Relaxed structures from a DFT study of these cases:
- bis(ethylbenzene)molybdenum adsorbed on a full inhibitor layer of acetic acid (bound by AcOH → C2H3O2* + ½ H2; 5.6 per nm²) on bare TiN(100)
- the reaction [C2H3O2]* + Mo(PhEt)2 → [C2H3O2]Mo(PhEt)* + PhEt (Mo(PhEt)2 = bis(ethylbenzene)molybdenum) at a full inhibitor layer of acetic acid (bound by AcOH → C2H3O2* + ½ H2; 5.6 per nm²) on bare TiN(100)
- the reaction Mo(PhEt)2 → Mo(PhEt)* + PhEt* (Mo(PhEt)2 = bis(ethylbenzene)molybdenum) at a full inhibitor layer of acetic acid (bound by AcOH → C2H3O2* + ½ H2; 5.6 per nm²) on bare TiN(100)
- bis(ethylbenzene)molybdenum adsorbed on a full inhibitor layer of acetic acid (bound by AcOH → C2H3O2* + ½ H2; 5.6 per nm²), less one molecule per cell, on bare TiN(100)
- the reaction Mo(PhEt)2 → Mo(PhEt)* + PhEt* (Mo(PhEt)2 = bis(ethylbenzene)molybdenum) at a full inhibitor layer of acetic acid (bound by AcOH → C2H3O2* + ½ H2; 5.6 per nm²), less one molecule per cell, on bare TiN(100)
- the reaction [C2H3O2]* + Mo(PhEt)2 → [C2H3O2]Mo(PhEt)* + PhEt (Mo(PhEt)2 = bis(ethylbenzene)molybdenum) at a full inhibitor layer of acetic acid (bound by AcOH → C2H3O2* + ½ H2; 5.6 per nm²), less one molecule per cell, on bare TiN(100)

They can include metastable forms and reference structures, such as a clean host or a free molecule. Learned potentials proposed many of the starting structures, and made any amorphous part.

A slab (C36H50MoN80O20Ti80), relaxed in r2SCAN+rVV10 with the first 80 atoms held:
267
Lattice="13.3585 0 0 0 13.3585 0 0 0 30" pbc="T T F"
N 0 0 6
N 6.679 0 6
Ti 4.676 0.668 6
Ti 11.355 0.668 6
N 2.672 1.336 6
N 9.351 1.336 6
Ti 0.668 2.004 6
Ti 7.347 2.004 6
N 5.343 2.672 6
N 12.023 2.672 6
Ti 3.34 3.34 6
Ti 10.019 3.34 6
N 1.336 4.008 6
N 8.015 4.008 6
Ti 6.011 4.676 6
Ti 12.691 4.676 6
N 4.008 5.343 6
N 10.687 5.343 6
Ti 2.004 6.011 6
Ti 8.683 6.011 6
N 0 6.679 6
N 6.679 6.679 6
Ti 4.676 7.347 6
Ti 11.355 7.347 6
N 2.672 8.015 6
N 9.351 8.015 6
Ti 0.668 8.683 6
Ti 7.347 8.683 6
N 5.343 9.351 6
N 12.023 9.351 6
Ti 3.34 10.019 6
Ti 10.019 10.019 6
N 1.336 10.687 6
N 8.015 10.687 6
Ti 6.011 11.355 6
Ti 12.691 11.355 6
N 4.008 12.023 6
N 10.687 12.023 6
Ti 2.004 12.691 6
Ti 8.683 12.691 6
Ti 0 0 8.112
Ti 6.679 0 8.112
N 4.676 0.668 8.112
N 11.355 0.668 8.112
Ti 2.672 1.336 8.112
Ti 9.351 1.336 8.112
N 0.668 2.004 8.112
N 7.347 2.004 8.112
Ti 5.343 2.672 8.112
Ti 12.023 2.672 8.112
N 3.34 3.34 8.112
N 10.019 3.34 8.112
Ti 1.336 4.008 8.112
Ti 8.015 4.008 8.112
N 6.011 4.676 8.112
N 12.691 4.676 8.112
Ti 4.008 5.343 8.112
Ti 10.687 5.343 8.112
N 2.004 6.011 8.112
N 8.683 6.011 8.112
Ti 0 6.679 8.112
Ti 6.679 6.679 8.112
N 4.676 7.347 8.112
N 11.355 7.347 8.112
Ti 2.672 8.015 8.112
Ti 9.351 8.015 8.112
N 0.668 8.683 8.112
N 7.347 8.683 8.112
Ti 5.343 9.351 8.112
Ti 12.023 9.351 8.112
N 3.34 10.019 8.112
N 10.019 10.019 8.112
Ti 1.336 10.687 8.112
Ti 8.015 10.687 8.112
N 6.011 11.355 8.112
N 12.691 11.355 8.112
Ti 4.008 12.023 8.112
Ti 10.687 12.023 8.112
N 2.004 12.691 8.112
N 8.683 12.691 8.112
Ti 4.677 0.672 10.223
Ti 11.354 0.66 10.236
Ti 0.657 2.006 10.229
Ti 7.36 1.993 10.224
N 5.347 2.671 10.246
Ti 3.337 3.345 10.221
Ti 10.023 3.338 10.234
Ti 6.01 4.676 10.207
Ti 12.691 4.675 10.243
N 4.006 5.349 10.25
Ti 2 6.011 10.227
Ti 8.682 6.004 10.224
N 6.675 6.68 10.249
Ti 11.361 7.342 10.221
Ti 4.665 7.357 10.222
Ti 0.671 8.686 10.222
Ti 7.345 8.679 10.223
N 12.021 9.35 10.246
Ti 3.344 10.024 10.232
Ti 10.012 10.014 10.221
N 1.34 10.691 10.249
Ti 6.014 11.356 10.219
Ti 12.688 11.358 10.217
Ti 2.01 12.7 10.222
Ti 8.687 12.687 10.241
N 0.002 0 10.26
N 2.67 1.344 10.254
N 9.357 1.33 10.268
N 12.02 2.67 10.267
N 1.333 4.007 10.261
N 8.016 4.002 10.252
N 10.688 5.342 10.26
N 0.002 6.678 10.259
N 2.668 8.019 10.259
N 9.351 8.008 10.251
N 5.343 9.353 10.256
N 8.014 10.685 10.255
N 4.01 12.026 10.254
N 10.684 12.017 10.264
N 6.682 13.357 10.257
N 6.008 4.677 12.235
N 6.011 11.356 12.248
N 12.692 11.351 12.246
N 11.369 0.63 12.317
N 4.668 0.703 12.286
N 0.644 1.991 12.306
N 7.361 1.976 12.29
Ti 5.349 2.677 12.345
N 3.369 3.358 12.288
N 10.002 3.366 12.287
N 2.016 5.992 12.293
N 8.65 5.994 12.297
N 4.658 7.377 12.288
N 11.376 7.357 12.285
N 7.354 8.648 12.286
N 0.658 8.714 12.289
Ti 12.026 9.35 12.346
N 9.992 9.994 12.286
N 2.036 12.714 12.281
Ti 9.364 1.309 12.394
Ti 2.674 1.359 12.361
Ti 12.024 2.666 12.388
Ti 1.333 4.005 12.376
Ti 8.002 4.001 12.352
N 12.692 4.678 12.369
Ti 4.012 5.349 12.352
Ti 10.684 5.357 12.373
Ti 0.011 6.68 12.375
Ti 6.668 6.672 12.352
Ti 2.664 8.03 12.376
Ti 9.341 7.998 12.355
Ti 5.34 9.357 12.367
N 3.344 10.028 12.357
Ti 1.341 10.693 12.35
Ti 8.011 10.675 12.365
Ti 4.015 12.041 12.363
Ti 10.687 11.996 12.389
N 8.685 12.68 12.381
Ti -0.001 13.345 12.374
Ti 6.683 13.357 12.369
O 9.643 1.602 14.404
O 2.595 1.708 14.4
O 11.652 2.603 14.387
O 5.653 2.813 14.374
O 1.574 3.713 14.391
O 7.652 3.839 14.38
O 4.314 5.545 14.378
O 10.493 5.7 14.392
O 6.323 6.556 14.384
O 0.31 6.881 14.387
O 9.471 7.703 14.384
O 2.324 7.881 14.394
O 5.693 9.484 14.39
O 11.862 9.606 14.35
O 7.72 10.457 14.381
O 1.256 11.022 14.355
O 10.836 11.604 14.419
O 4.302 12.261 14.387
O 0.263 13.037 14.392
O 6.33 13.231 14.389
C 10.533 2.343 14.922
C 5.268 6.149 14.948
C 0.949 12.11 14.919
C 2.197 2.772 14.958
C 6.677 3.275 14.953
C 9.964 6.694 14.965
C 1.294 7.42 14.967
C 6.743 9.901 14.958
C 11.277 10.548 14.959
C 5.285 12.812 14.961
H 9.576 3.882 15.899
C 10.2 3.039 16.2
H 2.155 13.189 16.233
C 1.473 12.337 16.299
C 2.555 2.97 16.404
C 6.749 3.108 16.445
H 3.56 3.401 16.406
C 5.109 6.441 16.413
C 6.862 9.696 16.441
C 11.091 10.383 16.439
C 5.189 13.011 16.448
H 11.886 13.259 16.369
C 9.879 6.654 16.466
H 4.592 7.403 16.481
C 1.249 7.521 16.465
H 4.684 0.61 16.611
H 7.266 2.164 16.636
H 7.42 8.767 16.591
H 2.02 11.461 16.643
H 11.095 3.412 16.686
H 8.973 6.101 16.732
H 10.024 10.448 16.661
H 0.267 7.243 16.842
H 1.505 8.539 16.762
H 11.485 9.421 16.761
H 2.585 2.024 16.944
H 9.628 2.399 16.864
H 5.753 3.047 16.878
H 1.875 3.674 16.88
H 7.326 3.909 16.903
H 4.492 5.686 16.897
H 10.734 6.123 16.882
H 6.076 6.533 16.904
H 2.003 6.851 16.884
H 9.801 7.66 16.873
H 5.882 9.594 16.904
H 7.427 10.509 16.893
H 4.59 12.225 16.906
H 6.18 13.064 16.894
H 11.589 11.187 16.987
H 0.672 12.595 16.994
H 0.157 1.572 17.217
C 11.68 0.429 17.295
H 13.078 4.45 17.564
H 9.773 12.816 17.628
C 12.599 1.393 17.77
C 10.476 0.196 17.996
C 12.987 4.563 18.647
H 2.389 12.791 18.644
H 0.643 10.944 18.665
C 12.323 2.156 18.934
H 11.973 4.91 18.86
H 0.326 5.34 18.966
C 10.186 0.943 19.164
H 0.936 2.922 19.165
C 13.268 3.241 19.368
H 11.73 10.271 19.443
C 0.191 11.456 19.507
Mo 12.193 13.298 19.497
C 11.102 1.926 19.621
H 9.267 0.765 19.71
C 2.287 12.895 19.726
H 2.45 0.593 19.959
C 12.261 11.066 19.954
H 4.353 12.34 20.124
C 0.894 12.515 20.144
H 3.218 10.985 20.172
H 13.187 3.384 20.45
C 3.347 12.04 20.423
H 10.88 2.495 20.518
C 11.664 11.724 21.055
C 0.279 13.17 21.242
H 10.671 11.442 21.386
H 3.27 12.133 21.508
H 0.796 0.634 21.725
C 12.353 12.78 21.699
H 11.892 13.302 22.528

A slab (C36H50MoN80O20Ti80), relaxed in r2SCAN+rVV10 with the first 80 atoms held:
267
Lattice="13.3585 0 0 0 13.3585 0 0 0 30" pbc="T T F"
N 0 0 6
N 6.679 0 6
Ti 4.676 0.668 6
Ti 11.355 0.668 6
N 2.672 1.336 6
N 9.351 1.336 6
Ti 0.668 2.004 6
Ti 7.347 2.004 6
N 5.343 2.672 6
N 12.023 2.672 6
Ti 3.34 3.34 6
Ti 10.019 3.34 6
N 1.336 4.008 6
N 8.015 4.008 6
Ti 6.011 4.676 6
Ti 12.691 4.676 6
N 4.008 5.343 6
N 10.687 5.343 6
Ti 2.004 6.011 6
Ti 8.683 6.011 6
N 0 6.679 6
N 6.679 6.679 6
Ti 4.676 7.347 6
Ti 11.355 7.347 6
N 2.672 8.015 6
N 9.351 8.015 6
Ti 0.668 8.683 6
Ti 7.347 8.683 6
N 5.343 9.351 6
N 12.023 9.351 6
Ti 3.34 10.019 6
Ti 10.019 10.019 6
N 1.336 10.687 6
N 8.015 10.687 6
Ti 6.011 11.355 6
Ti 12.691 11.355 6
N 4.008 12.023 6
N 10.687 12.023 6
Ti 2.004 12.691 6
Ti 8.683 12.691 6
Ti 0 0 8.112
Ti 6.679 0 8.112
N 4.676 0.668 8.112
N 11.355 0.668 8.112
Ti 2.672 1.336 8.112
Ti 9.351 1.336 8.112
N 0.668 2.004 8.112
N 7.347 2.004 8.112
Ti 5.343 2.672 8.112
Ti 12.023 2.672 8.112
N 3.34 3.34 8.112
N 10.019 3.34 8.112
Ti 1.336 4.008 8.112
Ti 8.015 4.008 8.112
N 6.011 4.676 8.112
N 12.691 4.676 8.112
Ti 4.008 5.343 8.112
Ti 10.687 5.343 8.112
N 2.004 6.011 8.112
N 8.683 6.011 8.112
Ti 0 6.679 8.112
Ti 6.679 6.679 8.112
N 4.676 7.347 8.112
N 11.355 7.347 8.112
Ti 2.672 8.015 8.112
Ti 9.351 8.015 8.112
N 0.668 8.683 8.112
N 7.347 8.683 8.112
Ti 5.343 9.351 8.112
Ti 12.023 9.351 8.112
N 3.34 10.019 8.112
N 10.019 10.019 8.112
Ti 1.336 10.687 8.112
Ti 8.015 10.687 8.112
N 6.011 11.355 8.112
N 12.691 11.355 8.112
Ti 4.008 12.023 8.112
Ti 10.687 12.023 8.112
N 2.004 12.691 8.112
N 8.683 12.691 8.112
Ti 4.677 0.672 10.224
Ti 11.354 0.66 10.237
Ti 0.657 2.006 10.229
Ti 7.359 1.993 10.224
N 5.347 2.671 10.247
Ti 3.337 3.345 10.221
Ti 10.023 3.338 10.234
Ti 6.01 4.676 10.207
Ti 12.691 4.675 10.243
N 4.006 5.348 10.25
Ti 2 6.01 10.226
Ti 8.681 6.005 10.224
N 6.675 6.68 10.249
Ti 11.361 7.342 10.221
Ti 4.665 7.357 10.222
Ti 0.671 8.686 10.222
Ti 7.345 8.679 10.223
N 12.021 9.35 10.246
Ti 3.344 10.024 10.231
Ti 10.011 10.014 10.221
N 1.34 10.692 10.249
Ti 6.014 11.356 10.218
Ti 12.688 11.358 10.217
Ti 2.01 12.701 10.222
Ti 8.687 12.687 10.241
N 0.001 0 10.26
N 2.67 1.344 10.254
N 9.357 1.331 10.268
N 12.02 2.67 10.267
N 1.333 4.007 10.261
N 8.015 4.002 10.252
N 10.688 5.342 10.261
N 0.002 6.678 10.26
N 2.668 8.019 10.258
N 9.351 8.008 10.251
N 5.343 9.354 10.256
N 8.014 10.685 10.255
N 4.009 12.026 10.254
N 10.684 12.017 10.264
N 6.682 13.357 10.257
N 6.008 4.677 12.235
N 6.011 11.356 12.249
N 12.692 11.352 12.246
N 11.369 0.63 12.318
N 4.668 0.703 12.286
N 0.643 1.991 12.306
N 7.361 1.976 12.29
Ti 5.349 2.677 12.346
N 3.369 3.358 12.289
N 10.002 3.366 12.287
N 2.016 5.992 12.294
N 8.65 5.995 12.297
N 4.658 7.378 12.288
N 11.376 7.357 12.284
N 7.354 8.648 12.286
N 0.658 8.714 12.287
Ti 12.027 9.35 12.344
N 9.992 9.993 12.285
Ti 1.342 10.694 12.349
N 2.035 12.713 12.282
Ti 9.363 1.309 12.395
Ti 2.674 1.36 12.362
Ti 12.023 2.666 12.388
Ti 1.333 4.005 12.376
Ti 8.002 4.002 12.352
N 12.692 4.679 12.37
Ti 4.011 5.348 12.352
Ti 10.684 5.358 12.373
Ti 0.012 6.679 12.377
Ti 6.668 6.672 12.353
Ti 2.665 8.029 12.375
Ti 9.34 7.999 12.355
Ti 5.34 9.358 12.367
N 3.344 10.029 12.356
Ti 8.011 10.675 12.364
Ti 4.014 12.04 12.362
Ti 10.687 11.995 12.388
N 8.685 12.68 12.381
Ti -0.001 13.344 12.374
Ti 6.683 13.356 12.37
O 11.861 9.602 14.35
O 9.643 1.602 14.404
O 2.589 1.706 14.403
O 11.652 2.602 14.387
O 5.653 2.817 14.374
O 1.565 3.709 14.389
O 7.653 3.843 14.38
O 4.312 5.548 14.375
O 10.489 5.7 14.392
O 6.32 6.558 14.385
O 0.304 6.902 14.387
O 9.469 7.704 14.384
O 2.318 7.901 14.394
O 5.691 9.491 14.391
O 7.719 10.462 14.382
O 1.25 11.017 14.354
O 10.829 11.596 14.419
O 4.297 12.265 14.386
O 0.261 13.034 14.395
O 6.326 13.233 14.39
C 10.533 2.343 14.921
C 5.26 6.16 14.946
C 0.934 12.099 14.924
C 2.177 2.764 14.961
C 6.674 3.285 14.953
C 9.954 6.691 14.965
C 1.267 7.486 14.962
C 6.735 9.918 14.96
C 11.257 10.534 14.956
C 5.275 12.824 14.96
H 9.574 3.884 15.894
C 10.2 3.043 16.197
C 1.428 12.305 16.32
H 2.095 13.17 16.292
H 11.814 13.217 16.342
C 2.499 2.953 16.417
C 6.736 3.136 16.448
H 3.487 3.421 16.449
C 5.088 6.48 16.403
H 4.645 7.479 16.445
C 1.125 7.759 16.431
C 6.836 9.745 16.45
C 11.027 10.343 16.426
C 5.166 13.049 16.442
C 9.847 6.642 16.464
H 0.748 8.783 16.523
H 4.678 0.66 16.581
H 7.373 8.809 16.629
H 9.951 10.39 16.611
H 7.227 2.181 16.655
H 11.095 3.419 16.681
H 8.94 6.082 16.712
H 11.42 9.38 16.745
H 1.98 11.43 16.655
H 2.552 2 16.943
H 9.63 2.404 16.865
H 5.736 3.106 16.875
H 1.785 3.625 16.887
H 7.331 3.927 16.899
H 4.405 5.779 16.88
H 10.698 6.114 16.891
H 6.048 6.509 16.915
H 0.409 7.077 16.885
H 9.756 7.645 16.876
H 2.092 7.708 16.93
H 5.849 9.673 16.903
H 7.411 10.559 16.889
H 4.547 12.283 16.906
H 6.152 13.093 16.9
H 11.493 11.145 17.003
H 0.607 12.533 17.003
C 11.596 0.374 17.272
H 0.09 1.493 17.256
H 9.669 12.784 17.544
H 13.016 4.39 17.669
C 12.518 1.316 17.785
C 10.374 0.146 17.942
H 0.492 10.83 18.648
H 2.267 12.656 18.714
C 12.911 4.47 18.754
C 12.228 2.061 18.957
H 11.896 4.815 18.964
C 10.07 0.874 19.118
H 0.25 5.232 19.107
H 0.844 2.803 19.228
C 13.177 3.123 19.434
H 11.552 10.17 19.365
C 0.024 11.333 19.489
Mo 12.053 13.194 19.475
H 9.136 0.7 19.641
C 10.99 1.834 19.614
C 2.141 12.721 19.795
C 12.08 10.952 19.898
H 2.333 0.402 20.075
H 2.986 10.761 20.195
H 4.175 12.07 20.212
C 0.727 12.367 20.164
H 10.758 2.388 20.517
H 13.088 3.232 20.518
C 3.152 11.801 20.484
C 11.463 11.601 20.993
H 10.458 11.328 21.293
C 0.092 13.014 21.256
H 3.059 11.862 21.57
C 12.148 12.638 21.671
H 0.609 0.462 21.767
H 11.669 13.16 22.491

A slab (C36H50MoN80O20Ti80), relaxed in r2SCAN+rVV10 with the first 80 atoms held:
267
Lattice="13.3585 0 0 0 13.3585 0 0 0 30" pbc="T T F"
N 0 0 6
N 6.679 0 6
Ti 4.676 0.668 6
Ti 11.355 0.668 6
N 2.672 1.336 6
N 9.351 1.336 6
Ti 0.668 2.004 6
Ti 7.347 2.004 6
N 5.343 2.672 6
N 12.023 2.672 6
Ti 3.34 3.34 6
Ti 10.019 3.34 6
N 1.336 4.008 6
N 8.015 4.008 6
Ti 6.011 4.676 6
Ti 12.691 4.676 6
N 4.008 5.343 6
N 10.687 5.343 6
Ti 2.004 6.011 6
Ti 8.683 6.011 6
N 0 6.679 6
N 6.679 6.679 6
Ti 4.676 7.347 6
Ti 11.355 7.347 6
N 2.672 8.015 6
N 9.351 8.015 6
Ti 0.668 8.683 6
Ti 7.347 8.683 6
N 5.343 9.351 6
N 12.023 9.351 6
Ti 3.34 10.019 6
Ti 10.019 10.019 6
N 1.336 10.687 6
N 8.015 10.687 6
Ti 6.011 11.355 6
Ti 12.691 11.355 6
N 4.008 12.023 6
N 10.687 12.023 6
Ti 2.004 12.691 6
Ti 8.683 12.691 6
Ti 0 0 8.112
Ti 6.679 0 8.112
N 4.676 0.668 8.112
N 11.355 0.668 8.112
Ti 2.672 1.336 8.112
Ti 9.351 1.336 8.112
N 0.668 2.004 8.112
N 7.347 2.004 8.112
Ti 5.343 2.672 8.112
Ti 12.023 2.672 8.112
N 3.34 3.34 8.112
N 10.019 3.34 8.112
Ti 1.336 4.008 8.112
Ti 8.015 4.008 8.112
N 6.011 4.676 8.112
N 12.691 4.676 8.112
Ti 4.008 5.343 8.112
Ti 10.687 5.343 8.112
N 2.004 6.011 8.112
N 8.683 6.011 8.112
Ti 0 6.679 8.112
Ti 6.679 6.679 8.112
N 4.676 7.347 8.112
N 11.355 7.347 8.112
Ti 2.672 8.015 8.112
Ti 9.351 8.015 8.112
N 0.668 8.683 8.112
N 7.347 8.683 8.112
Ti 5.343 9.351 8.112
Ti 12.023 9.351 8.112
N 3.34 10.019 8.112
N 10.019 10.019 8.112
Ti 1.336 10.687 8.112
Ti 8.015 10.687 8.112
N 6.011 11.355 8.112
N 12.691 11.355 8.112
Ti 4.008 12.023 8.112
Ti 10.687 12.023 8.112
N 2.004 12.691 8.112
N 8.683 12.691 8.112
Ti 4.678 0.673 10.225
Ti 11.352 0.66 10.233
Ti 0.66 2.007 10.224
Ti 7.359 1.992 10.226
N 5.348 2.671 10.249
Ti 3.34 3.346 10.221
Ti 10.022 3.339 10.23
Ti 6.011 4.675 10.208
Ti 12.692 4.677 10.239
N 4.007 5.348 10.25
Ti 2 6.011 10.226
Ti 8.682 6.005 10.223
Ti 11.361 7.343 10.222
Ti 4.665 7.357 10.221
Ti 0.671 8.687 10.224
Ti 7.345 8.68 10.226
N 12.02 9.35 10.247
Ti 3.34 10.024 10.233
Ti 10.01 10.013 10.223
Ti 6.014 11.356 10.219
Ti 12.689 11.356 10.219
Ti 2.009 12.699 10.22
Ti 8.684 12.685 10.245
N 0.001 0 10.254
N 2.671 1.344 10.253
N 9.356 1.33 10.265
N 12.021 2.671 10.259
N 1.334 4.008 10.259
N 8.016 4.002 10.252
N 10.688 5.343 10.259
N 0.003 6.679 10.26
N 6.675 6.68 10.25
N 2.668 8.02 10.258
N 9.351 8.008 10.253
N 5.342 9.354 10.254
N 1.339 10.692 10.256
N 8.013 10.684 10.259
N 4.009 12.026 10.253
N 10.683 12.016 10.265
N 6.682 13.356 10.259
N 6.011 4.676 12.238
N 12.692 11.352 12.248
N 11.368 0.633 12.309
N 4.667 0.705 12.287
N 0.646 1.993 12.295
N 7.363 1.976 12.292
N 3.37 3.358 12.293
N 10.006 3.366 12.285
N 2.017 5.991 12.293
N 8.651 5.993 12.296
N 4.657 7.377 12.286
N 11.377 7.355 12.29
N 7.352 8.646 12.29
N 0.658 8.715 12.291
Ti 12.026 9.346 12.346
N 9.989 9.992 12.287
N 6.01 11.355 12.25
N 2.032 12.714 12.281
Ti 9.367 1.316 12.384
Ti 2.678 1.359 12.361
Ti 5.353 2.68 12.352
Ti 12.025 2.672 12.369
Ti 1.338 4.003 12.374
Ti 8.008 4.003 12.354
N 12.693 4.678 12.364
Ti 4.011 5.349 12.352
Ti 10.685 5.354 12.372
Ti 0.01 6.677 12.376
Ti 6.667 6.671 12.354
Ti 2.661 8.034 12.375
Ti 9.341 7.994 12.36
Ti 5.336 9.356 12.364
N 3.34 10.03 12.364
Ti 1.34 10.705 12.368
Ti 8.006 10.672 12.375
Ti 4.01 12.036 12.359
Ti 10.684 11.993 12.388
N 8.684 12.679 12.391
Ti 6.68 13.355 12.371
Ti 13.357 13.352 12.362
O 11.872 9.595 14.348
O 9.674 1.616 14.398
O 2.552 1.683 14.396
O 11.702 2.583 14.374
O 5.68 2.822 14.381
O 1.533 3.689 14.386
O 7.69 3.832 14.385
O 4.31 5.539 14.373
O 10.487 5.671 14.397
O 6.322 6.544 14.387
O 0.323 6.86 14.385
O 9.476 7.681 14.39
O 2.335 7.866 14.392
O 5.672 9.472 14.381
O 7.704 10.434 14.398
O 1.213 11.057 14.385
O 10.865 11.601 14.408
O 4.275 12.256 14.376
O 0.211 13.068 14.376
O 6.294 13.242 14.395
C 10.62 2.255 14.941
C 2.066 2.702 14.967
C 6.711 3.272 14.956
C 5.273 6.121 14.951
C 9.963 6.668 14.969
C 1.328 7.361 14.967
C 6.726 9.862 14.961
C 11.345 10.57 14.96
C 0.795 12.106 14.953
C 5.236 12.837 14.956
H 8.085 13.335 16.009
C 10.431 2.739 16.347
H 9.988 3.735 16.257
H 9.809 13.18 16.263
C 6.793 3.094 16.447
C 5.131 6.358 16.427
C 6.837 9.591 16.434
H 8.778 11.785 16.444
C 1.044 12.237 16.428
C 5.077 13.095 16.427
H 4.512 0.668 16.523
C 2.162 2.773 16.465
C 9.876 6.628 16.47
C 1.34 7.318 16.467
H 4.573 7.292 16.542
H 7.434 8.681 16.544
C 11.281 10.46 16.455
H 2.052 12.647 16.537
H 7.265 2.124 16.628
C 8.838 12.855 16.634
H 3.072 3.331 16.707
H 8.936 6.132 16.732
H 10.284 10.099 16.722
H 1.81 6.376 16.765
H 12.018 9.743 16.812
H 2.235 1.779 16.9
H 9.747 2.103 16.901
H 11.39 2.838 16.853
H 5.798 3.076 16.89
H 1.311 3.317 16.871
H 7.413 3.866 16.9
H 4.554 5.56 16.892
H 10.7 6.049 16.885
H 6.102 6.471 16.905
H 0.323 7.329 16.856
H 9.862 7.634 16.883
H 1.926 8.142 16.868
H 5.856 9.425 16.873
H 7.359 10.401 16.942
H 1.017 11.264 16.914
H 11.413 11.429 16.931
H 4.504 12.295 16.893
H 0.332 12.924 16.88
H 6.041 13.22 16.913
C 8.669 13.186 18.115
H 11.25 0.715 18.155
H 8.611 0.913 18.247
H 7.729 12.781 18.505
C 11.099 13.241 18.833
C 9.805 12.664 18.952
H 10.335 3.265 19.51
H 13.169 13.198 19.494
H 8.647 2.789 19.576
C 12.191 12.742 19.591
C 9.627 11.583 19.853
H 8.884 5.236 20.015
H 8.641 11.143 19.962
C 9.481 3.151 20.184
C 11.997 11.661 20.482
C 10.711 11.086 20.621
C 9.118 4.507 20.794
Mo 10.521 13.328 21.017
H 12.825 11.291 21.074
C 9.811 2.127 21.233
H 10.553 10.27 21.316
H 7.803 1.324 21.354
H 11.91 2.662 21.353
H 9.946 4.899 21.388
H 8.251 4.418 21.451
C 8.808 1.272 21.758
C 11.13 2.025 21.756
C 9.112 0.327 22.772
C 11.438 1.092 22.778
H 8.338 13.026 23.145
H 12.451 1.018 23.155
C 10.428 0.241 23.287
H 10.667 12.868 24.05
